Relaxed surfaces of CsGaS2 (C2/c)

Miller indices refer to the conventional cell with roughly a = 7.4 Å, b = 12.2 Å, c = 5.9 Å, beta = 113.1°. A slab's termination, or an adsorbate's site, needn't be the most stable one. Unless it was free, the lattice is the bulk crystal's, which may come from another functional.

A (010) slab (6 Cs, 6 Ga and 12 S atoms), relaxed in r2SCAN+rVV10:
24
Lattice="5.9011 0 0 2.9213 6.7364 0 0 0 32.0224" pbc="T T F"
Cs 1.475 0 8.254
S 4.425 2.128 8.688
S 7.348 4.609 8.688
Ga 2.936 3.368 9.89
Ga 5.886 3.368 9.929
S 1.478 2.138 11.154
S 4.394 4.598 11.154
Cs 4.426 0 11.701
Cs 2.936 3.368 14.248
S 5.872 1.234 14.778
S 5.901 5.503 14.778
Ga 1.475 0 15.972
Ga 4.426 0 16.051
S 2.921 1.234 17.244
S 2.951 5.503 17.244
Cs 5.886 3.368 17.775
Cs 1.475 0 20.322
S 4.428 2.138 20.868
S 7.344 4.598 20.868
Ga 2.936 3.368 22.093
Ga 5.886 3.368 22.132
S 1.474 2.128 23.334
S 4.398 4.609 23.334
Cs 4.426 0 23.768

A (110) slab (6 Cs, 6 Ga and 12 S atoms), relaxed in r2SCAN+rVV10:
24
Lattice="5.9011 0 0 1.4607 6.9424 0 0 0 32.3528" pbc="T T F"
Cs 5.79 3.065 8.416
S 1.407 6.337 8.57
S 2.893 1.613 9.742
Ga 2.914 6.838 10.195
Ga 5.856 6.902 10.238
S 4.414 5.223 10.809
S 5.906 0.482 11.877
Cs 1.491 3.757 12.399
Cs 4.423 6.844 14.055
S 4.412 3.189 14.501
S 1.461 5.352 15.697
Ga 5.916 3.64 16.158
Ga 2.965 3.708 16.195
S 1.519 1.997 16.656
S 4.469 4.159 17.852
Cs 4.458 0.504 18.298
Cs 1.489 3.591 19.953
S 2.975 6.867 20.476
S 4.467 2.126 21.544
Ga 3.025 0.446 22.115
Ga 5.967 0.51 22.157
S 5.988 5.735 22.61
S 1.573 1.011 23.783
Cs 3.091 4.284 23.937

A (130) slab (8 Cs, 8 Ga and 16 S atoms), relaxed in r2SCAN+rVV10:
32
Lattice="5.9011 0 0 -1.5191 11.788 0 0 0 30.1743" pbc="T T F"
S 5.785 0.259 8.28
Cs -0.112 3.474 9.688
S 1.343 10.038 9.697
Ga -0.14 11.756 9.939
Cs 4.295 8.251 10.042
Ga 2.802 11.773 9.975
S 2.833 1.685 10.374
S 1.444 6.312 11.463
S 4.301 11.435 11.699
S 4.45 4.251 12.854
Ga 2.943 5.941 13.153
Ga -0.006 5.983 13.214
Cs 1.39 9.786 13.226
S 4.391 7.664 13.566
Cs 1.487 2.161 13.657
S 1.498 5.635 14.891
S 4.403 0.618 15.283
Cs 4.414 4.091 16.518
S -0.009 10.376 16.608
Cs 2.992 8.254 16.948
Ga 0.006 0.27 16.96
Ga 2.958 0.312 17.021
S 1.451 2.001 17.321
S 0.081 6.605 18.476
S 2.938 11.728 18.711
S 3.068 4.567 19.801
Cs 0.087 9.79 20.133
Ga 1.58 6.268 20.199
Ga 4.522 6.284 20.236
Cs 0.112 2.779 20.486
S 3.039 8.003 20.477
S 0.116 5.993 21.894
